Relaxed structures: amorphous As48Ge20Te17S15

A learned potential made each cell by melting and quenching, and DFT then relaxed it at 0 K.

A cell of the glass, with its volume free (48 As, 20 Ge, 15 S and 17 Te atoms), relaxed in r2SCAN+rVV10:
100
Lattice="13.9117 0 0 0 13.9117 0 0 0 13.9117" pbc="T T T"
Ge 10.61 11.555 0.114
Ge 7.469 10.39 0.159
As 6.277 12.617 0.25
Ge 2.044 0.65 0.42
Te 2.854 3.175 0.373
As 2.742 10.346 0.726
As 0.482 4.349 0.817
As 12.938 11.448 0.843
S 0.557 7.926 0.877
As 12.171 1.299 1.21
Te 11.33 5.689 1.383
Te 6.224 8.461 1.506
S 9.287 10.429 1.506
Te 6.896 2.07 1.728
Ge 4.374 11.899 1.699
As 7.911 13.547 1.907
Ge 13.126 9.271 2.128
S 2.825 13.51 2.271
Ge 1.088 6.288 2.367
As 13.824 2.683 2.562
As 12.897 13.219 2.622
As 4.824 4.974 2.777
S 8.415 5.438 2.95
Ge 8.964 3.172 3.21
As 11.505 7.662 3.177
As 3.846 2.803 3.439
Ge 12.368 4.469 3.478
As 3.276 6.717 3.628
As 7.861 8.63 3.8
As 4.68 10.56 3.756
As 10.764 13.142 3.876
Te 0.857 10.126 3.985
As 7.106 10.929 4.141
As 13.432 6.526 4.29
Ge 6.675 5.391 4.355
As 1.783 3.598 4.526
S 10.786 10.961 4.481
As 5.564 13.841 4.798
Ge 12.299 0.627 5.445
S 11.447 3.603 5.367
As 6.262 7.625 5.38
As 3.745 12.231 5.352
Ge 12.738 10.668 5.578
As 4.571 2.027 5.711
As 2.317 5.768 5.725
Te 7.667 3.353 5.775
As 2.106 1.631 5.99
S 9.746 6.914 6.354
Ge 9.888 4.674 6.594
Ge 6.857 11.017 6.593
Te 7.452 13.561 6.613
As 13.376 12.65 6.776
As 12.588 8.575 6.881
Te 4.324 4.875 7.151
As 4.456 10.791 7.188
S 10.762 0.982 7.278
As 7.759 7.406 7.376
Te 1.233 8.858 7.393
As 8.652 9.771 7.79
Ge 2.484 3.034 7.956
As 11.195 12.721 8.007
S 0.656 4.261 8.343
As 5.373 0.778 8.772
Te 10.823 4.544 9.04
Ge 4.273 12.477 8.959
S 2.239 13.436 8.964
Te 11.801 9.638 9.129
Ge 0.009 11.473 9.263
As 7.057 3.928 9.446
S 3.047 7.092 9.494
As 13.336 1.273 9.576
As 3.19 1.549 9.839
As 10.976 2.035 9.771
As 7.459 10.498 9.91
Ge 1.049 8.183 9.974
Te 8.584 12.854 10.024
As 8.218 6.03 10.233
As 12.243 13.1 10.288
Ge 1.367 5.012 10.412
As 4.815 3.884 10.54
S 13.582 6.602 10.65
As 6.533 0.395 10.951
Te 4.618 10.76 11.018
Ge 4.347 6.198 11.106
As 7.85 2.487 11.34
As 6.447 7.257 11.56
Te 0.449 10.171 11.7
As 0.079 2.273 11.799
As 8.581 9.374 11.963
S 10.566 10.424 12.087
Te 11.627 3.322 12.156
S 9.058 5.466 12.303
Ge 2.633 11.508 12.499
S 3.073 13.725 12.512
As 5.927 3.359 12.683
As 7.027 5.621 13.34
Te 3.051 6.524 13.318
As 13.674 0.362 13.415
As 4.256 8.858 13.415
Te 9.492 13.895 13.717

A cell of the glass, with its volume free (48 As, 20 Ge, 15 S and 17 Te atoms), relaxed in r2SCAN+rVV10:
100
Lattice="14.0105 0 0 0 14.0105 0 0 0 14.0105" pbc="T T T"
As 3.449 7.666 0.018
As 4.993 5.664 0.196
Te 0.575 10.076 0.206
Ge 2.119 12.177 0.183
As 7.648 11.87 0.453
As 11.354 12.589 0.515
As 8.807 1.03 0.55
Te 0.744 0.262 1.002
As 5.119 9.135 1.136
Ge 8.312 4.663 1.433
As 11.869 6.947 1.434
As 6.867 13.871 1.686
As 0.331 6.542 1.78
Ge 10.97 10.507 1.792
Te 4.1 11.576 1.783
As 2.964 1.305 1.959
Te 7.681 7.318 1.971
As 10.254 13.925 2.227
As 0.141 4.082 2.402
As 8.536 10.688 2.385
As 2.6 3.666 2.607
As 11.828 1.711 2.714
S 10.217 4.803 2.86
As 8.368 12.895 3.521
S 8 2.171 3.924
As 1.985 9.326 3.851
Ge 10.124 2.901 4.035
Te 12.903 10.266 3.952
As 3.603 7.47 4.122
Te 13.958 5.846 4.297
Te 13.5 0.715 4.417
As 5.633 8.835 4.484
Te 4.706 0.69 4.846
S 5.271 4.37 4.918
As 10.211 8.027 4.859
Ge 3.355 3.107 5.014
As 2.825 11.246 5.22
As 8.447 6.307 5.316
Te 11.037 11.613 5.541
As 0.431 8.86 5.749
Ge 6.978 1.929 6.034
As 9.165 9.837 6.134
S 10.77 3.178 6.158
As 4.869 10.312 6.248
As 2.948 6.857 6.411
As 6.733 7.703 6.375
Ge 12.577 1.846 6.594
As 11.637 6.841 6.581
Ge 5.152 5.84 6.651
As 1.904 0.547 6.897
As 0.137 3.773 6.908
Te 8.212 13.689 6.957
As 1.701 10.35 7.274
As 4.176 13.667 7.258
As 2.403 2.942 7.4
As 9.474 5.775 7.559
Ge 7.702 3.842 7.683
As 3.635 8.799 7.791
As 13.51 12.519 7.757
As 11.684 0.138 8.115
S 12.039 8.343 8.144
Ge 10.001 9.237 8.397
S 5.748 4.731 8.513
S 4.868 1.09 8.85
S 1.16 13.72 8.867
S 1.007 6.417 9.111
Ge 0.016 4.376 9.289
Te 8.515 7.364 9.409
As 8.606 0.218 9.49
S 5.72 11.527 9.578
Ge 8.305 2.696 9.843
As 11.732 5 9.891
Ge 12.912 11.432 9.922
Ge 6.309 13.685 9.917
Ge 13.054 1.174 10.015
Te 10.375 11.02 10.223
S 0.122 9.552 10.268
Te 1.372 2.773 10.777
Te 10.815 2.78 10.942
As 3.671 4.521 11.101
Ge 2.072 6.378 11.069
As 3.457 8.349 11.587
As 12.386 6.633 11.717
Ge 5 11.664 11.732
As 2.609 12.295 11.746
Ge 1.656 10.017 11.838
Te 13.174 13.159 11.825
As 5.958 5.65 11.912
Te 6.827 3.137 12.018
S 5.994 13.666 12.157
S 7.879 9.002 12.25
S 0.407 6.124 12.615
As 9.385 13.033 13.103
S 9.344 5.643 13.26
Ge 6.26 10.182 13.275
As 3.037 4.258 13.502
As 11.583 5.273 13.632
Te 4.149 1.926 13.711
Ge 9.065 7.903 13.88
As 11.332 8.879 13.928

A cell of the glass, with its volume free (48 As, 20 Ge, 15 S and 17 Te atoms), relaxed in r2SCAN+rVV10:
100
Lattice="14.0144 0 0 0 14.0144 0 0 0 14.0144" pbc="T T T"
As 13.334 4.546 0.445
Te 5.342 9.494 0.353
Ge 6.465 3.02 0.531
As 1.784 4.31 0.763
As 9.124 10.651 0.831
As 10.628 6.951 0.896
As 13.117 6.935 1.025
As 5.155 4.952 1.246
As 11.082 12.193 1.216
As 13.887 13.281 1.665
As 8.08 13.965 1.69
Te 2.261 0.457 1.791
Te 2.296 6.689 1.863
As 0.927 10.994 1.919
Te 7.367 6.107 2.084
Te 7.766 2.374 2.641
As 12.925 3.524 2.7
Te 9.88 9.456 3.004
As 10.14 13.596 3.009
As 2.839 12.214 3.074
Te 6.743 12.274 3.224
As 11.002 4.925 3.392
As 6.404 8.099 3.562
S 13.647 10.36 3.648
Te 3.314 9.195 3.878
As 0.428 4.733 4.33
As 12.834 6.623 4.297
As 4.47 6.903 4.586
As 8.996 11.969 4.556
Ge 0.803 8.657 4.727
As 1.735 1.212 4.871
As 1.433 12.731 5.078
As 8.29 7.952 5.173
Te 10.722 3.393 5.543
Te 5.396 3.714 5.709
As 3.992 0.646 5.786
As 7.891 5.561 5.961
Te 8.425 0.166 6.19
Ge 13.309 3.543 6.201
S 11.187 9.052 6.285
S 3.141 12.646 6.569
Ge 12.185 7.027 6.689
S 1.035 9.657 6.842
Te 14.011 1.144 7.038
As 4.447 7.491 6.99
Ge 10.119 5.535 7.137
S 5.189 9.6 7.057
Ge 7.415 9.346 7.205
S 11.52 12.06 7.74
S 2.64 3.771 7.839
Ge 6.48 6.322 7.797
Ge 3.931 1.93 7.897
As 6.278 2.756 7.99
S 13.387 4.617 8.137
Ge 13.997 8.116 8.069
Ge 9.527 13.021 8.186
As 10.851 9.983 8.325
Ge 7.825 11.289 8.779
S 7.78 7.823 8.86
S 6.081 12.765 8.93
Ge 0.863 2.913 9.038
As 1.909 6.822 8.998
Te 10.243 4.26 9.418
As 3.123 11.123 9.354
As 5.8 4.703 9.5
As 1.229 12.759 9.52
As 12.86 9.439 9.741
S 12.613 0.497 10.104
As 9.601 0.567 10.064
Te 2.807 0.843 10.105
Ge 2.629 8.849 10.206
Ge 7.211 13.9 10.513
Ge 8.031 4.971 10.563
S 4.75 8.156 10.591
As 12.227 7.277 10.825
As 13.177 2.345 11.027
As 7.802 10.349 11.136
As 5.843 1.817 11.242
Te 0.992 5.586 11.206
As 10.017 8.396 11.226
As 4.009 11.856 11.491
As 10.198 12.713 11.619
As 0.303 11.95 11.65
Ge 5.476 9.936 11.758
Te 8.065 2.897 12.326
As 8.468 6.731 12.294
As 7.821 12.43 12.41
As 2.902 4.221 12.533
As 1.801 8.899 12.531
S 0.436 1.656 12.832
As 4.786 5.782 12.919
Ge 13.478 8.009 12.852
As 2.208 11.285 13.093
S 10.105 5.464 13.187
Ge 13.467 13.67 13.239
As 11.022 0.036 13.513
S 12.573 9.97 13.525
Te 4.979 1.068 13.615
Ge 10.523 9.075 13.553
Ge 3.544 7.689 13.836

A cell of the glass, with its volume free (48 As, 20 Ge, 15 S and 17 Te atoms), relaxed in r2SCAN+rVV10:
100
Lattice="13.9978 0 0 0 13.9978 0 0 0 13.9978" pbc="T T T"
S 11.237 11.047 0.017
Ge 8.942 7.914 0.107
S 0.572 11.664 0.091
Ge 0.171 13.839 0.091
S 7.984 10.023 0.301
Te 6.5 0.987 0.686
S 12.108 4.66 0.705
S 7.2 4.83 0.862
As 4.781 7.701 0.94
As 1.622 8.552 0.945
Ge 13.685 3.059 1.033
Te 4.915 11.594 1.043
As 3.577 3.904 1.481
Ge 9.54 10.964 1.584
Ge 12.955 11.355 1.747
As 12.837 0.868 1.957
Te 13.187 8.51 2.033
Ge 7.342 2.977 2.133
S 9.359 13.133 2.224
Ge 6.151 6.182 2.298
As 9.588 7.337 2.548
Te 1.268 4.387 2.639
As 4.05 13.464 2.646
As 3.013 7.503 2.686
Te 9.795 3.073 2.976
As 5.958 10.447 3.247
Te 1.7 12.426 3.427
As 10.208 9.561 3.469
As 0.668 0.898 3.63
As 4.6 4.778 3.588
S 7.605 7.186 3.679
S 6.021 3.069 3.947
As 3.437 9.433 4.118
As 5.675 12.621 4.341
Ge 9.921 13.215 4.406
As 8.084 10.059 4.643
Te 12.183 5.666 4.654
As 13.329 3.35 5.002
S 11.934 12.329 4.995
Ge 9.772 1.59 5.09
As 1.161 9.498 5.135
Ge 13.212 0.104 5.487
As 4.893 8.198 5.676
S 8.602 11.971 5.721
Te 2.953 2.571 6.023
Ge 1.982 11.742 6.024
As 11.839 1.938 6.351
As 4.404 12.197 6.454
As 3.23 6.644 6.63
Te 8.231 4.856 6.684
As 9.903 8.33 6.671
Ge 10.655 5.911 6.757
As 1.046 7.753 6.827
As 0.854 3.877 6.946
Ge 8.51 2.306 7.147
Te 6.242 0.999 7.224
As 0.88 13.708 7.251
As 4.808 9.948 7.437
As 13.134 10.51 7.59
As 7.755 7.86 7.892
As 7.193 10.287 8.118
Ge 4.369 2.613 8.219
As 0.178 2.235 8.616
As 5.52 4.787 8.565
S 11.838 5.582 8.616
Te 10.937 9.595 8.696
As 13.331 12.659 8.836
As 0.543 8.982 8.929
As 3.968 6.693 8.999
Ge 12.108 3.387 9.247
Ge 9.73 2.437 9.356
As 2.393 10.509 9.484
As 3.099 13.526 9.696
Te 1.829 5.602 10.016
Te 10.01 13.86 10.009
As 2.903 1.979 10.121
Ge 8.687 4.763 10.276
Te 8.576 7.457 10.345
As 6.503 12.968 10.493
As 1.065 12.313 10.602
Te 6.702 10.326 10.691
As 6.607 2.062 10.819
As 6.308 4.496 10.899
S 12.953 4.219 11.263
Te 12.804 8.472 11.579
Te 3.206 9.29 11.684
Ge 1.297 7.52 11.768
As 4.422 13.226 11.85
As 8.429 13.314 12.045
As 13.294 0.962 12.054
As 4.535 1.71 12.06
S 9.473 4.863 12.473
As 8.129 1.67 12.75
Ge 11.382 3.826 12.763
As 0.963 2.621 12.926
S 11.324 1.587 13.049
As 3.797 5.75 13.727
As 1.394 6.331 13.877
Ge 11.499 8.691 13.871
S 2.148 0.916 13.974

A cell of the glass, with its volume free (48 As, 20 Ge, 15 S and 17 Te atoms), relaxed in r2SCAN+rVV10:
100
Lattice="13.9503 0 0 0 13.9503 0 0 0 13.9503" pbc="T T T"
As 11.567 2.553 0.102
As 4.765 6.063 0.068
As 7.52 12.376 0.41
Ge 13.135 7.878 0.589
As 0.832 3.535 0.685
S 8.136 6.723 0.845
Te 8.058 2.428 1.044
As 12.526 4.582 1.154
Te 9.816 10.063 1.191
Ge 9.141 13.942 1.316
S 1.415 13.618 1.54
As 1.421 7.504 1.697
As 7.562 8.727 1.654
S 2.178 9.668 1.766
As 5.532 13.197 1.78
As 10.012 6.183 1.96
Ge 0.71 1.669 2.296
As 11.358 8.26 2.345
Ge 4.172 2.812 2.497
Ge 6.275 1.497 2.693
S 3.813 5.029 2.917
S 12.615 1.67 3.194
Ge 3.126 13.392 3.169
Te 12.901 11.83 3.252
As 6.535 11.729 3.449
Ge 1.058 10.352 3.628
As 9.91 13.682 3.674
As 4.741 8.471 3.791
As 9.426 2.188 4.131
Te 6.962 5.373 4.135
Te 2.466 1.871 4.329
As 9.446 5.984 4.421
As 0.378 8.096 4.402
Ge 2.593 5.271 4.818
Ge 4.693 10.755 4.795
As 7.135 1.555 4.994
Te 13.9 4.741 4.99
As 2.447 11.79 5.018
As 7.847 13.146 5.001
As 2.736 7.75 5.117
As 9.536 10.623 5.29
Ge 13.222 1.892 5.43
As 12.026 10.614 5.4
As 8.642 8.185 5.463
As 6.16 7.64 5.711
Te 10.802 2.541 6.379
S 3.565 4.605 6.695
Te 13.262 8.155 6.784
Te 5.989 10.265 6.994
As 12.45 12.184 7.267
As 5.473 13.534 7.324
As 4.625 1.912 7.527
As 13.776 5.583 7.462
As 10.18 13.276 7.537
S 8.95 7.87 7.626
Te 3.227 8.269 7.645
Ge 9.291 5.533 7.659
As 9.244 10.959 7.748
Te 1.263 1.535 8
As 6.817 3.111 8.051
Ge 2.249 5.857 8.054
As 3.7 12.222 8.503
As 11.487 10.244 8.55
As 7.413 13.677 8.803
S 6.053 4.927 9.205
S 10.876 5.477 9.205
Ge 12.836 2.367 9.457
Ge 2.456 0.052 9.675
Te 0.788 10.994 9.924
As 4.422 1.733 9.972
Ge 10.631 13.381 10.023
As 6.959 1.751 10.092
S 13.509 7.415 10.274
S 12.68 0.248 10.42
Ge 11.077 7.51 10.44
As 2.528 5.572 10.531
As 4.73 11.119 10.479
Ge 4.48 4.11 10.65
As 3.935 7.668 10.613
Ge 6.952 12.226 10.739
As 11.077 11.115 10.817
Te 8.598 10.217 11.082
S 0.035 3.374 11.242
Ge 0.443 9.008 11.555
As 1.326 12.976 11.629
Te 10.113 3.074 11.929
Ge 9.486 0.5 11.987
As 5.916 7.214 12.183
S 10.82 6.402 12.53
As 2.701 8.69 12.467
As 7.093 13.933 12.529
Te 3.7 12.377 12.573
As 13.787 1.947 12.953
As 5.423 3.928 12.961
As 12.937 5.931 13.057
S 13.173 9.748 13.282
As 2.341 6.522 13.515
Te 5.808 9.422 13.651
S 10.733 13.55 13.689
Te 3.734 2.135 13.894

A cell of the glass, with its volume free (48 As, 20 Ge, 15 S and 17 Te atoms), relaxed in r2SCAN+rVV10:
100
Lattice="14.1127 0 0 0 14.1127 0 0 0 14.1127" pbc="T T T"
Ge 6.901 0.925 0.208
S 4.677 1.182 0.3
Te 11.723 1.849 0.326
Te 11.025 6.022 0.265
Ge 12.56 9.979 0.3
As 13.638 12.243 0.336
Ge 2.755 9.626 0.432
Te 5.032 11.389 0.371
As 7.938 3.169 0.491
As 0.343 4.926 0.785
S 14.014 8.361 1.024
Te 6.711 6.968 1.128
Ge 4.143 6.489 1.233
Te 10.352 10.135 1.645
As 1.307 11.381 1.82
As 7.723 13.393 1.887
Te 13.745 2.659 2.009
As 9.914 2.891 1.955
As 2.136 13.669 2.197
S 3.281 8.282 2.309
Te 3.683 4.185 2.369
Ge 4.361 12.667 2.572
Ge 9.466 0.69 2.994
Ge 13.627 8.19 3.232
As 6.092 9.791 3.287
As 5.986 0.194 3.383
Te 11.799 13.739 3.383
Ge 11.193 8.522 3.491
Te 9.32 6.761 3.905
Te 14.027 10.729 4.002
As 0.768 6.294 4.277
As 7.95 11.183 4.286
As 4.395 11.14 4.481
Te 1.733 13.688 4.82
Te 4.466 5.034 4.892
As 2.062 2.135 4.966
As 6.504 3.343 4.986
As 12.955 4.92 5.147
S 8.873 0.905 5.156
As 6.385 8.148 5.188
As 6.255 12.69 5.276
S 11.265 9.475 5.55
Ge 10.81 13.877 5.894
Ge 9.39 8.292 6.028
Ge 14.102 2.924 6.118
As 7.648 9.915 6.386
As 5.748 1.589 6.609
S 12.252 1.696 6.682
As 1.228 6.878 6.675
Te 4.208 8.162 6.652
As 7.254 4.761 6.905
Te 1.341 10.924 6.886
As 9.744 4.787 7.021
Ge 3.349 2.019 7.069
As 13.356 5.677 7.548
As 13.987 8.782 7.491
As 9.048 6.957 8.022
S 2.586 0.211 8.232
As 2.967 4.113 8.266
As 0.521 3.702 8.431
As 6.585 2.942 8.533
As 4.965 9.801 8.544
S 8.495 1.747 8.751
Ge 12.899 1.286 9.054
As 10.739 8.464 9.107
Ge 9.769 3.561 9.153
Te 2.661 10.924 9.45
As 11.525 12.048 9.453
S 5.848 6.191 9.6
Ge 1.112 8.773 9.667
S 11.044 0.085 9.8
S 2.523 7.031 9.862
As 9.081 11.758 9.9
S 11.763 3.168 10.012
Ge 4.552 7.963 10.096
As 8.586 9.302 10.057
As 11.412 6.4 10.246
Ge 2.863 0.81 10.414
As 3.533 3.195 10.508
As 13.671 6.271 11.184
As 8.567 4.545 11.258
S 4.334 13.452 11.263
As 1.385 3.661 11.557
As 6.133 5.18 11.598
As 12.234 11.855 11.802
As 7.41 0.712 11.902
As 0.235 8.523 11.939
Te 0.729 0.916 12.039
Ge 9.909 6.535 12.128
S 4.956 8.783 12.142
As 12.075 9.405 12.077
As 0.55 12.114 12.195
As 8.712 8.649 12.432
Te 8.717 12.61 12.37
As 9.137 2.501 12.552
Ge 6.638 7.368 12.708
As 12.83 4.703 13.023
S 3.196 6.176 13.316
Ge 3.492 13.501 13.444
As 2.363 4.085 13.754
